Relaxed structures from a DFT study of B on C's site at the Si core of the basal 90° Shockley partial in SiC (P63mc)

They can include metastable forms and reference structures, such as a clean host or a free molecule. Learned potentials proposed many of the starting structures, and made any amorphous part.

The defect in the dipole's cell (BC447Si448, net moment 1 μB), relaxed in r2SCAN:
896
Lattice="19.5527 -20.1928 -1.5565 17.7566 20.1928 1.5522 0 0 12.3107" pbc="T T T"
Si 8.975 -2.385 -0.185
C 8.89 -5.501 -0.063
C 17.573 -17.966 -0.014
Si 19.366 -17.343 -0.009
C 19.451 -15.45 -0.01
Si 15.937 -14.794 -0.009
Si 21.241 -14.824 -0.011
C 15.969 -12.904 -0.01
C 21.282 -12.922 -0.013
Si 14.205 -12.272 -0.011
Si 19.511 -12.288 -0.012
Si 24.852 -12.312 -0.02
C 14.205 -10.399 -0.012
C 19.521 -10.396 -0.012
C 24.865 -10.402 -0.014
Si 12.43 -9.787 -0.014
Si 17.743 -9.765 -0.011
Si 23.084 -9.758 -0.012
Si 28.433 -9.767 -0.016
C 12.413 -7.914 -0.019
C 17.722 -7.872 -0.011
C 23.077 -7.848 -0.01
C 28.444 -7.84 -0.009
Si 8.883 -7.35 -0.035
Si 14.172 -7.281 -0.012
Si 19.492 -7.24 -0.01
Si 24.859 -7.203 -0.01
Si 30.238 -7.219 -0.014
C 14.132 -5.404 -0.009
C 19.439 -5.35 -0.008
C 24.832 -5.294 -0.005
C 30.267 -5.308 -0.015
Si 10.645 -4.885 -0.019
Si 5.409 -4.81 -0.021
Si 15.877 -4.747 -0.007
Si 21.206 -4.705 -0.01
Si 32.084 -4.698 -0.009
Si 26.623 -4.631 0.031
C 10.654 -3.055 -0.009
C 5.49 -2.925 -0.019
C 15.776 -2.856 0
C 21.091 -2.81 -0.013
C 32.168 -2.79 -0.011
Si 13.991 -2.253 0.003
Si 3.789 -2.237 0.011
Si 19.271 -2.197 -0.007
Si 24.672 -2.111 0.003
Si 30.377 -2.131 -0.026
C 13.786 -0.366 0.027
C 19.06 -0.312 -0.004
C 36.005 -0.305 -0.005
C 26.582 -2.709 0.088
C 4.053 -0.345 0.072
Si 5.931 0.243 0.123
Si 11.992 0.229 0.071
Si 27.197 0.564 0.448
Si 9.406 0.204 1.202
C 8.072 -3.026 1.362
Si 25.086 0.545 1.421
C 8.967 2.095 1.413
C 20.228 -17.98 1.534
Si 22.037 -17.363 1.537
C 22.117 -15.467 1.529
C 16.805 -15.432 1.528
Si 23.918 -14.852 1.522
Si 18.583 -14.808 1.528
C 13.325 -12.879 1.529
C 18.622 -12.912 1.527
C 23.952 -12.941 1.521
Si 16.856 -12.28 1.527
Si 22.178 -12.296 1.525
C 11.549 -10.406 1.526
C 16.86 -10.397 1.527
C 22.191 -10.396 1.527
C 27.54 -10.413 1.522
Si 9.773 -9.802 1.523
Si 15.085 -9.774 1.527
Si 20.409 -9.762 1.528
Si 25.761 -9.758 1.525
C 9.765 -7.938 1.511
C 15.064 -7.891 1.526
C 20.393 -7.861 1.529
C 25.763 -7.836 1.529
Si 11.531 -7.322 1.525
Si 16.826 -7.255 1.528
Si 22.17 -7.225 1.529
Si 27.551 -7.195 1.534
C 6.257 -5.453 1.516
C 11.51 -5.461 1.529
C 16.775 -5.37 1.531
C 22.123 -5.33 1.53
C 27.561 -5.279 1.548
Si 8.03 -4.875 1.457
Si 13.244 -4.785 1.529
Si 18.53 -4.725 1.531
Si 23.898 -4.674 1.529
Si 29.386 -4.665 1.533
C 2.888 -2.87 1.542
C 13.169 -2.895 1.541
C 18.416 -2.832 1.533
C 23.787 -2.777 1.527
C 29.457 -2.766 1.535
Si 6.373 -2.357 1.526
Si 11.397 -2.31 1.526
Si 16.613 -2.216 1.541
Si 21.948 -2.173 1.528
Si 33.118 -2.178 1.53
C 21.702 -0.29 1.524
C 33.354 -0.283 1.504
Si 19.9 0.329 1.536
Si 35.157 0.335 1.526
Si 29.923 0.391 1.545
C 14.383 2.177 1.55
C 19.727 2.222 1.54
Si 5.18 2.796 1.544
Si 10.753 2.756 1.515
Si 16.155 2.821 1.545
Si 21.47 2.867 1.538
Si 31.853 2.894 1.549
C 5.247 4.696 1.535
C 10.688 4.658 1.531
C 16.068 4.712 1.542
C 21.396 4.752 1.544
C 31.919 4.781 1.545
Si 7.055 5.306 1.508
Si 12.47 5.313 1.539
Si 17.838 5.355 1.542
C 7.076 7.227 1.526
C 12.444 7.224 1.54
C 17.798 7.251 1.543
C 23.117 7.289 1.547
C 28.425 7.329 1.543
Si 10.655 7.85 1.538
Si 16.013 7.869 1.543
Si 21.34 7.891 1.544
Si 26.649 7.922 1.548
C 10.659 9.767 1.542
C 16.007 9.763 1.544
C 21.328 9.768 1.542
C 26.644 9.782 1.538
Si 14.23 10.399 1.544
Si 19.557 10.397 1.543
Si 24.867 10.388 1.54
C 14.252 12.306 1.547
C 19.572 12.288 1.544
C 24.866 12.255 1.535
Si 16.04 12.928 1.547
Si 21.347 12.901 1.542
C 16.096 14.823 1.549
C 21.389 14.782 1.543
Si 17.892 15.449 1.55
Si 27.663 -2.094 1.606
C 11.156 -0.421 1.592
C 1.342 -0.317 1.552
C 16.395 -0.331 1.557
Si 3.15 0.302 1.568
Si 14.573 0.284 1.582
C 3.35 2.194 1.551
C 30.081 2.288 1.564
C 24.905 2.4 1.554
Si 26.653 3.011 1.612
C 26.659 4.864 1.58
Si 23.145 5.411 1.551
Si 28.422 5.466 1.551
C 18.004 17.346 1.556
Si 16.255 17.992 1.553
C 6.744 -0.522 1.759
C 28.17 -0.242 1.796
C 8.277 -0.526 2.472
Si 8.809 -2.356 2.905
Si 8.883 -7.337 3.045
C 8.879 -5.477 3.02
Si 10.619 -4.829 3.049
Si 24.684 -2.118 3.041
C 24.4 -0.234 3.003
C 30.824 -0.249 3.028
Si 22.552 0.361 3.048
Si 7.941 2.718 2.972
C 7.953 4.64 3.026
C 17.573 -17.965 3.068
Si 19.364 -17.341 3.07
C 19.45 -15.448 3.068
Si 15.949 -14.78 3.068
Si 21.239 -14.823 3.066
C 15.976 -12.896 3.067
C 21.281 -12.921 3.065
Si 14.208 -12.274 3.068
Si 19.51 -12.287 3.066
Si 24.854 -12.314 3.058
C 14.207 -10.402 3.067
C 19.52 -10.396 3.067
C 24.867 -10.402 3.063
Si 12.432 -9.791 3.064
Si 17.742 -9.766 3.067
Si 23.085 -9.757 3.065
Si 28.434 -9.765 3.064
C 12.419 -7.923 3.059
C 17.721 -7.873 3.068
C 23.078 -7.846 3.067
C 28.444 -7.838 3.074
Si 14.175 -7.281 3.063
Si 19.491 -7.241 3.068
Si 24.86 -7.201 3.067
Si 30.236 -7.212 3.076
C 14.135 -5.405 3.064
C 19.438 -5.351 3.07
C 24.834 -5.29 3.067
C 30.265 -5.294 3.085
Si 5.409 -4.816 3.065
Si 15.877 -4.745 3.07
Si 21.203 -4.707 3.068
Si 32.089 -4.701 3.075
Si 26.624 -4.624 3.073
C 5.496 -2.939 3.073
C 10.576 -2.935 3.056
C 15.773 -2.852 3.077
C 21.086 -2.814 3.067
C 32.184 -2.805 3.081
C 26.573 -2.691 3.076
Si 3.784 -2.247 3.081
Si 13.982 -2.247 3.085
Si 19.269 -2.198 3.072
Si 30.413 -2.114 3.072
C 13.701 -0.366 3.139
C 3.97 -0.349 3.111
C 19.051 -0.314 3.07
C 35.999 -0.303 3.076
Si 5.764 0.241 3.147
Si 0.501 0.321 3.094
Si 17.251 0.311 3.084
Si 32.565 0.36 3.059
C 6.066 2.131 3.068
C 11.663 2.119 3.086
C 17.072 2.204 3.081
C 22.351 2.249 3.081
C 32.71 2.255 3.079
Si 13.454 2.781 3.089
Si 18.826 2.844 3.078
Si 24.064 2.938 3.101
Si 34.484 2.871 3.078
Si 29.275 3.003 3.097
C 13.377 4.68 3.08
C 18.741 4.731 3.08
C 24.026 4.81 3.101
C 29.298 4.856 3.084
Si 9.758 5.277 3.065
Si 15.158 5.334 3.082
Si 20.499 5.376 3.081
Si 31.068 5.439 3.083
Si 25.776 5.459 3.108
C 9.758 7.205 3.075
C 15.123 7.237 3.082
C 20.462 7.265 3.082
C 25.766 7.323 3.091
Si 7.977 7.859 3.069
Si 13.334 7.857 3.081
Si 18.683 7.879 3.081
Si 23.991 7.911 3.086
Si 29.31 7.924 3.083
C 13.333 9.763 3.083
C 18.672 9.766 3.082
C 23.982 9.777 3.08
Si 11.554 10.413 3.082
Si 16.898 10.398 3.082
Si 22.21 10.394 3.081
C 11.571 12.335 3.087
C 16.919 12.297 3.084
C 22.216 12.274 3.08
Si 13.368 12.946 3.085
Si 18.699 12.918 3.084
Si 23.99 12.872 3.073
C 13.414 14.847 3.087
C 18.754 14.808 3.087
Si 20.539 15.429 3.085
Si 15.223 15.465 3.088
C 15.329 17.364 3.091
Si 18.911 17.979 3.095
Si 11.822 0.22 3.187
C 27.525 2.383 3.152
Si 27.88 0.571 3.47
Si 8.339 0.214 4.293
C 8.058 -3.005 4.496
Si 29.975 0.543 4.486
C 8.795 2.081 4.503
C 20.226 -17.979 4.61
Si 22.034 -17.36 4.612
C 22.116 -15.465 4.604
C 16.803 -15.434 4.607
Si 23.917 -14.851 4.597
Si 18.582 -14.809 4.608
C 13.322 -12.886 4.607
C 18.622 -12.913 4.606
C 23.952 -12.94 4.597
Si 16.856 -12.28 4.607
Si 22.177 -12.296 4.602
C 11.55 -10.406 4.603
C 16.86 -10.396 4.607
C 22.191 -10.395 4.604
C 27.539 -10.414 4.599
Si 9.773 -9.803 4.598
Si 15.085 -9.772 4.605
Si 20.409 -9.761 4.606
Si 25.761 -9.756 4.602
C 9.766 -7.941 4.584
C 15.063 -7.889 4.604
C 20.394 -7.86 4.607
C 25.762 -7.833 4.607
Si 11.529 -7.32 4.589
Si 16.826 -7.255 4.606
Si 22.172 -7.223 4.606
Si 27.546 -7.183 4.611
C 6.257 -5.459 4.597
C 11.509 -5.456 4.582
C 16.774 -5.37 4.609
C 22.128 -5.325 4.607
C 27.537 -5.249 4.623
Si 8.021 -4.866 4.556
Si 13.25 -4.796 4.603
Si 18.529 -4.725 4.609
Si 23.906 -4.669 4.605
Si 29.34 -4.609 4.609
C 2.89 -2.864 4.622
C 13.184 -2.917 4.613
C 18.416 -2.832 4.612
C 23.812 -2.765 4.598
C 29.339 -2.631 4.606
Si 11.416 -2.363 4.626
Si 6.376 -2.298 4.609
Si 16.615 -2.216 4.616
Si 21.953 -2.171 4.602
Si 33.13 -2.177 4.61
C 1.355 -0.317 4.644
C 16.409 -0.331 4.623
C 21.694 -0.291 4.58
C 33.366 -0.284 4.611
Si 14.598 0.287 4.64
Si 19.893 0.329 4.602
Si 35.16 0.337 4.62
Si 25.108 0.391 4.595
C 3.364 2.188 4.636
C 14.399 2.18 4.623
C 19.719 2.221 4.616
C 24.953 2.292 4.63
C 30.144 2.396 4.624
Si 10.683 2.683 4.599
Si 5.2 2.781 4.628
Si 16.163 2.824 4.62
Si 21.459 2.867 4.616
Si 31.893 2.94 4.62
C 10.655 4.617 4.61
C 5.254 4.686 4.616
C 16.072 4.713 4.619
C 21.391 4.754 4.62
C 26.657 4.845 4.647
C 31.94 4.811 4.62
Si 7.062 5.292 4.588
Si 12.452 5.293 4.616
Si 17.84 5.356 4.62
Si 23.136 5.424 4.626
Si 28.422 5.455 4.631
C 7.079 7.219 4.604
C 12.436 7.213 4.618
C 17.8 7.252 4.62
C 23.112 7.297 4.624
C 28.424 7.322 4.623
Si 10.652 7.851 4.614
Si 16.014 7.869 4.62
Si 21.337 7.894 4.621
Si 26.649 7.924 4.625
C 10.658 9.767 4.619
C 16.008 9.764 4.621
C 21.326 9.771 4.62
C 26.644 9.782 4.616
Si 14.231 10.401 4.621
Si 19.556 10.398 4.621
Si 24.868 10.39 4.617
C 14.253 12.308 4.623
C 19.571 12.288 4.622
C 24.867 12.26 4.612
Si 16.041 12.929 4.624
Si 21.346 12.9 4.62
C 16.097 14.823 4.626
C 21.388 14.781 4.622
Si 17.892 15.451 4.627
C 18.004 17.349 4.633
Si 16.253 17.993 4.631
Si 27.378 -2.065 4.668
C 6.593 -0.402 4.688
Si 3.177 0.298 4.668
Si 26.662 2.986 4.669
C 11.026 -0.534 4.836
C 26.877 -0.232 4.791
C 9.484 -0.554 5.513
Si 8.975 -2.385 5.97
C 17.571 -17.966 6.146
Si 19.365 -17.343 6.149
C 19.451 -15.45 6.146
Si 15.937 -14.795 6.144
Si 21.241 -14.825 6.145
C 15.969 -12.905 6.144
C 21.282 -12.922 6.143
Si 14.205 -12.272 6.144
Si 19.511 -12.288 6.144
Si 24.852 -12.312 6.135
C 14.205 -10.399 6.143
C 19.521 -10.396 6.144
C 24.865 -10.401 6.141
Si 12.43 -9.787 6.141
Si 17.743 -9.765 6.145
Si 23.084 -9.757 6.143
Si 28.434 -9.766 6.138
C 12.413 -7.913 6.136
C 17.722 -7.872 6.145
C 23.077 -7.846 6.145
C 28.444 -7.839 6.144
Si 8.883 -7.35 6.12
Si 14.173 -7.28 6.143
Si 19.492 -7.24 6.146
Si 24.859 -7.2 6.146
Si 30.236 -7.212 6.137
C 8.89 -5.501 6.092
C 14.132 -5.404 6.146
C 19.439 -5.35 6.147
C 30.263 -5.294 6.133
Si 10.645 -4.885 6.136
Si 5.409 -4.81 6.134
Si 15.877 -4.747 6.149
Si 21.205 -4.705 6.146
Si 32.083 -4.695 6.143
C 10.654 -3.055 6.146
C 5.49 -2.924 6.137
C 21.091 -2.809 6.145
C 32.166 -2.789 6.139
Si 30.38 -2.112 6.127
C 24.235 -0.258 6.105
C 30.661 -0.22 6.082
Si 22.49 0.353 6.13
Si 32.5 0.369 6.126
C 11.69 2.12 6.142
Si 7.952 2.722 6.091
C 7.957 4.643 6.125
Si 9.758 5.28 6.144
Si 7.977 7.859 6.146
C 24.831 -5.288 6.151
Si 26.621 -4.625 6.182
C 15.777 -2.856 6.156
C 26.565 -2.69 6.238
Si 13.991 -2.253 6.158
Si 3.789 -2.237 6.167
Si 19.27 -2.197 6.15
Si 24.644 -2.116 6.167
C 13.787 -0.366 6.182
C 4.053 -0.345 6.227
C 19.058 -0.311 6.153
C 36.003 -0.304 6.157
Si 11.992 0.229 6.226
Si 0.494 0.322 6.171
Si 17.244 0.311 6.166
C 6.097 2.14 6.184
C 17.069 2.204 6.163
C 22.343 2.249 6.15
C 32.699 2.256 6.157
C 27.509 2.368 6.215
Si 13.466 2.793 6.153
Si 18.825 2.841 6.159
Si 24.059 2.942 6.15
Si 34.48 2.868 6.16
Si 29.265 2.954 6.171
C 13.382 4.686 6.155
C 18.74 4.729 6.159
C 24.024 4.811 6.156
C 29.291 4.826 6.168
Si 15.161 5.337 6.156
Si 20.499 5.375 6.16
Si 31.062 5.429 6.159
Si 25.775 5.458 6.175
C 9.758 7.207 6.152
C 15.124 7.238 6.158
C 20.462 7.264 6.16
C 25.766 7.322 6.165
Si 13.334 7.856 6.156
Si 18.682 7.879 6.16
Si 23.99 7.911 6.162
Si 29.31 7.925 6.159
C 13.335 9.762 6.158
C 18.672 9.766 6.16
C 23.982 9.777 6.157
Si 11.556 10.41 6.158
Si 16.898 10.398 6.16
Si 22.21 10.394 6.158
C 11.576 12.327 6.162
C 16.919 12.297 6.162
C 22.216 12.273 6.158
Si 13.37 12.944 6.164
Si 18.7 12.919 6.162
Si 23.991 12.869 6.153
C 13.42 14.844 6.167
C 18.754 14.81 6.165
Si 20.539 15.431 6.164
Si 15.226 15.464 6.166
C 15.336 17.362 6.17
Si 18.912 17.98 6.176
Si 5.931 0.243 6.278
Si 27.159 0.551 6.49
Si 9.406 0.204 7.357
C 8.072 -3.026 7.517
Si 8.03 -4.875 7.612
Si 25.077 0.545 7.56
C 8.967 2.095 7.568
C 20.227 -17.981 7.69
Si 22.037 -17.363 7.693
C 22.117 -15.467 7.685
C 16.8 -15.435 7.684
Si 23.918 -14.852 7.677
Si 18.58 -14.809 7.684
C 13.325 -12.881 7.684
C 18.621 -12.913 7.683
C 23.952 -12.941 7.676
Si 16.854 -12.282 7.683
Si 22.177 -12.297 7.681
C 11.549 -10.406 7.681
C 16.859 -10.398 7.683
C 22.191 -10.396 7.682
C 27.54 -10.414 7.677
Si 9.773 -9.803 7.679
Si 15.085 -9.774 7.682
Si 20.409 -9.762 7.683
Si 25.76 -9.758 7.68
C 9.765 -7.939 7.666
C 15.064 -7.892 7.681
C 20.393 -7.862 7.684
C 25.763 -7.837 7.684
Si 11.53 -7.322 7.681
Si 16.826 -7.255 7.684
Si 22.169 -7.225 7.685
Si 27.551 -7.197 7.687
C 6.257 -5.454 7.671
C 11.51 -5.462 7.684
C 16.775 -5.37 7.687
C 22.122 -5.33 7.686
C 27.561 -5.281 7.695
Si 13.244 -4.785 7.684
Si 18.53 -4.725 7.687
Si 23.897 -4.675 7.69
Si 29.386 -4.667 7.686
C 2.888 -2.87 7.697
C 13.169 -2.895 7.696
C 18.416 -2.832 7.69
C 23.785 -2.778 7.695
C 29.456 -2.767 7.686
Si 6.373 -2.357 7.682
Si 11.397 -2.31 7.681
Si 16.613 -2.216 7.697
Si 21.946 -2.173 7.69
Si 33.114 -2.179 7.684
Si 27.659 -2.106 7.747
C 11.156 -0.421 7.747
C 1.342 -0.317 7.709
C 16.395 -0.331 7.714
C 21.697 -0.29 7.688
C 33.339 -0.282 7.672
Si 3.15 0.302 7.724
Si 14.573 0.285 7.738
Si 19.897 0.329 7.697
Si 35.151 0.336 7.688
Si 29.927 0.395 7.664
C 3.35 2.194 7.707
C 14.383 2.177 7.705
C 19.726 2.222 7.697
C 30.081 2.288 7.708
C 24.906 2.398 7.701
Si 5.18 2.796 7.7
Si 10.753 2.756 7.67
Si 16.155 2.821 7.701
Si 21.469 2.867 7.695
Si 31.854 2.895 7.697
Si 26.65 3.023 7.731
C 5.247 4.696 7.691
C 10.688 4.658 7.686
C 16.068 4.712 7.698
C 21.395 4.753 7.7
C 31.918 4.78 7.698
C 26.658 4.869 7.719
Si 7.055 5.306 7.664
Si 12.47 5.313 7.694
Si 17.838 5.355 7.698
Si 23.144 5.412 7.704
Si 28.423 5.467 7.701
C 7.076 7.227 7.682
C 12.444 7.224 7.696
C 17.798 7.251 7.698
C 23.117 7.29 7.701
C 28.425 7.329 7.698
Si 10.655 7.85 7.692
Si 16.013 7.869 7.698
Si 21.34 7.891 7.699
Si 26.649 7.922 7.702
C 10.658 9.767 7.696
C 16.007 9.763 7.699
C 21.328 9.769 7.697
C 26.644 9.782 7.693
Si 14.23 10.399 7.699
Si 19.557 10.398 7.699
Si 24.867 10.388 7.695
C 14.253 12.306 7.701
C 19.572 12.288 7.7
C 24.866 12.255 7.69
Si 16.041 12.928 7.702
Si 21.347 12.901 7.697
C 16.097 14.823 7.705
C 21.389 14.783 7.699
Si 17.892 15.45 7.705
C 18.004 17.346 7.712
Si 16.255 17.993 7.709
C 28.17 -0.243 7.808
C 6.745 -0.522 7.914
C 8.277 -0.526 8.627
Si 8.809 -2.356 9.061
Si 7.941 2.718 9.127
C 17.566 -17.966 9.223
Si 19.361 -17.342 9.226
C 19.448 -15.45 9.223
Si 15.942 -14.786 9.223
Si 21.238 -14.824 9.222
C 15.973 -12.9 9.223
C 21.28 -12.922 9.22
Si 14.207 -12.275 9.224
Si 19.509 -12.288 9.222
Si 24.854 -12.314 9.213
C 14.207 -10.402 9.222
C 19.52 -10.396 9.222
C 24.867 -10.403 9.218
Si 12.432 -9.791 9.22
Si 17.742 -9.766 9.222
Si 23.085 -9.758 9.221
Si 28.433 -9.767 9.219
C 12.419 -7.924 9.215
C 17.721 -7.874 9.223
C 23.077 -7.848 9.223
C 28.444 -7.84 9.227
Si 8.883 -7.337 9.2
Si 14.175 -7.282 9.218
Si 19.491 -7.241 9.224
Si 24.86 -7.204 9.223
Si 30.238 -7.219 9.227
C 8.879 -5.477 9.175
C 14.135 -5.405 9.219
C 19.438 -5.351 9.226
C 24.835 -5.296 9.224
C 30.269 -5.308 9.233
Si 5.409 -4.816 9.22
Si 10.619 -4.83 9.204
Si 15.876 -4.745 9.226
Si 21.204 -4.707 9.225
Si 32.089 -4.706 9.228
Si 26.627 -4.636 9.223
C 5.496 -2.939 9.228
C 10.576 -2.935 9.211
C 15.773 -2.852 9.233
C 21.086 -2.814 9.227
C 32.183 -2.807 9.232
C 26.59 -2.715 9.221
Si 3.784 -2.247 9.236
Si 13.982 -2.247 9.24
Si 19.269 -2.198 9.23
Si 24.704 -2.116 9.205
Si 30.407 -2.141 9.231
C 19.051 -0.314 9.229
C 30.758 -0.258 9.196
C 35.995 -0.303 9.234
C 24.421 -0.229 9.161
Si 17.251 0.311 9.242
Si 22.564 0.362 9.207
Si 32.534 0.361 9.223
C 6.067 2.13 9.223
C 11.663 2.119 9.241
C 17.072 2.204 9.237
C 22.357 2.25 9.235
C 32.693 2.252 9.237
Si 13.454 2.781 9.245
Si 18.827 2.844 9.234
Si 34.475 2.869 9.236
Si 29.27 3.003 9.235
C 7.953 4.64 9.181
C 13.377 4.679 9.236
C 18.741 4.731 9.236
C 29.299 4.854 9.237
Si 9.758 5.277 9.22
Si 15.158 5.334 9.237
Si 20.5 5.376 9.237
Si 31.067 5.438 9.236
C 9.758 7.205 9.23
C 15.123 7.237 9.237
C 20.463 7.265 9.237
C 25.769 7.319 9.246
Si 7.977 7.859 9.224
Si 13.334 7.857 9.237
Si 18.683 7.879 9.237
Si 23.992 7.91 9.24
Si 29.31 7.924 9.238
C 13.333 9.763 9.238
C 18.672 9.766 9.237
C 23.983 9.775 9.235
Si 11.554 10.413 9.235
Si 16.899 10.398 9.238
Si 22.21 10.394 9.236
C 11.571 12.334 9.237
C 16.919 12.297 9.24
C 22.217 12.273 9.235
Si 13.368 12.946 9.238
Si 18.7 12.919 9.24
Si 23.99 12.871 9.229
C 13.414 14.847 9.239
C 18.754 14.808 9.242
Si 20.539 15.428 9.24
Si 15.222 15.465 9.242
C 15.327 17.365 9.245
C 13.701 -0.366 9.295
C 3.971 -0.349 9.266
Si 5.765 0.24 9.302
Si 11.822 0.22 9.342
Si 0.5 0.32 9.251
C 27.514 2.42 9.265
Si 24.069 2.944 9.252
C 24.029 4.813 9.253
Si 25.781 5.454 9.261
Si 18.91 17.979 9.251
Si 27.786 0.606 9.422
Si 8.339 0.214 10.449
C 9.766 -7.941 10.739
Si 11.529 -7.32 10.744
C 11.509 -5.456 10.737
Si 8.021 -4.866 10.711
C 8.058 -3.005 10.651
C 21.704 -0.291 10.737
Si 25.16 0.431 10.748
Si 29.931 0.533 10.668
C 8.795 2.081 10.658
Si 7.062 5.292 10.743
C 20.226 -17.979 10.763
Si 22.034 -17.36 10.766
C 22.116 -15.465 10.759
C 16.799 -15.436 10.762
Si 23.917 -14.851 10.752
Si 18.58 -14.81 10.763
C 13.322 -12.886 10.763
C 18.62 -12.914 10.761
C 23.952 -12.94 10.752
Si 16.855 -12.282 10.762
Si 22.177 -12.296 10.758
C 11.55 -10.406 10.758
C 16.859 -10.398 10.762
C 22.191 -10.396 10.759
C 27.539 -10.415 10.754
Si 9.773 -9.804 10.754
Si 15.085 -9.773 10.76
Si 20.41 -9.761 10.761
Si 25.761 -9.758 10.758
C 15.063 -7.889 10.759
C 20.395 -7.86 10.762
C 25.762 -7.837 10.762
Si 16.825 -7.255 10.761
Si 22.172 -7.223 10.762
Si 27.546 -7.188 10.767
C 6.257 -5.46 10.752
C 16.774 -5.37 10.764
C 22.13 -5.325 10.763
C 27.541 -5.259 10.778
Si 13.25 -4.796 10.759
Si 18.529 -4.725 10.765
Si 23.91 -4.669 10.761
Si 29.356 -4.64 10.765
C 2.89 -2.865 10.777
C 13.183 -2.917 10.768
C 18.414 -2.833 10.768
C 23.821 -2.764 10.754
C 29.377 -2.699 10.761
Si 11.416 -2.363 10.781
Si 6.377 -2.298 10.764
Si 16.614 -2.217 10.772
Si 21.961 -2.172 10.758
Si 33.125 -2.181 10.767
Si 27.461 -2.132 10.815
C 6.593 -0.402 10.844
C 1.357 -0.317 10.798
C 16.408 -0.331 10.779
C 33.347 -0.286 10.766
Si 3.178 0.298 10.823
Si 14.598 0.287 10.796
Si 19.9 0.328 10.758
Si 35.151 0.335 10.774
C 3.365 2.188 10.791
C 14.399 2.18 10.778
C 19.723 2.221 10.771
C 24.955 2.315 10.783
C 30.1 2.375 10.782
Si 10.683 2.683 10.754
Si 5.2 2.781 10.783
Si 16.163 2.824 10.776
Si 21.465 2.867 10.772
Si 31.87 2.927 10.777
Si 26.671 2.979 10.832
C 10.655 4.617 10.765
C 5.254 4.686 10.771
C 16.073 4.713 10.775
C 21.394 4.754 10.776
C 26.665 4.841 10.802
C 31.928 4.801 10.776
Si 12.452 5.293 10.771
Si 17.841 5.357 10.775
Si 23.14 5.423 10.782
Si 28.425 5.454 10.787
C 7.079 7.219 10.759
C 12.436 7.213 10.773
C 17.8 7.252 10.776
C 23.114 7.297 10.779
C 28.426 7.321 10.778
Si 10.653 7.85 10.769
Si 16.014 7.869 10.775
Si 21.338 7.894 10.777
Si 26.651 7.921 10.781
C 10.659 9.767 10.773
C 16.008 9.764 10.776
C 21.327 9.77 10.775
C 26.644 9.78 10.771
Si 14.23 10.401 10.776
Si 19.556 10.398 10.776
Si 24.868 10.389 10.772
C 14.252 12.308 10.778
C 19.571 12.288 10.778
C 24.867 12.259 10.767
Si 16.041 12.929 10.779
Si 21.346 12.9 10.775
C 16.096 14.824 10.781
C 21.388 14.781 10.777
Si 17.891 15.451 10.782
C 18.002 17.349 10.789
Si 16.251 17.993 10.786
C 11.026 -0.534 10.991
B 27.078 -0.236 10.973
C 9.483 -0.554 11.668
C 30.621 -0.229 12.244
Si 7.952 2.722 12.246
C 24.269 -0.249 12.256
Si 0.495 0.322 12.323
Si 17.245 0.311 12.32
Si 22.511 0.355 12.28
Si 32.487 0.367 12.285
C 6.097 2.14 12.339
C 11.689 2.12 12.297
C 17.07 2.204 12.317
C 22.35 2.25 12.306
C 32.685 2.253 12.312
Si 13.466 2.793 12.308
Si 18.827 2.841 12.313
Si 24.065 2.946 12.311
Si 34.473 2.866 12.314
Si 29.254 2.959 12.348
C 7.957 4.643 12.281
C 13.382 4.686 12.311
C 18.741 4.729 12.314
C 24.027 4.814 12.314
C 29.292 4.829 12.327
Si 9.759 5.28 12.3
Si 15.161 5.337 12.312
Si 20.501 5.375 12.315
Si 31.06 5.429 12.319
Si 25.782 5.451 12.336
C 9.759 7.207 12.307
C 15.124 7.238 12.313
C 20.463 7.264 12.315
C 25.769 7.317 12.322
Si 7.977 7.859 12.302
Si 13.335 7.856 12.311
Si 18.683 7.879 12.315
Si 23.993 7.909 12.318
Si 29.31 7.925 12.316
C 13.335 9.761 12.313
C 18.672 9.766 12.315
C 23.983 9.775 12.312
Si 11.556 10.408 12.314
Si 16.898 10.398 12.316
Si 22.21 10.393 12.314
C 11.576 12.324 12.318
C 16.918 12.297 12.317
C 22.217 12.273 12.313
Si 13.369 12.943 12.319
Si 18.699 12.919 12.317
Si 23.991 12.868 12.308
C 13.419 14.844 12.322
C 18.753 14.81 12.32
Si 20.539 15.431 12.319
Si 15.225 15.463 12.322
C 15.333 17.363 12.326
Si 18.912 17.98 12.331
C 27.507 2.388 12.406
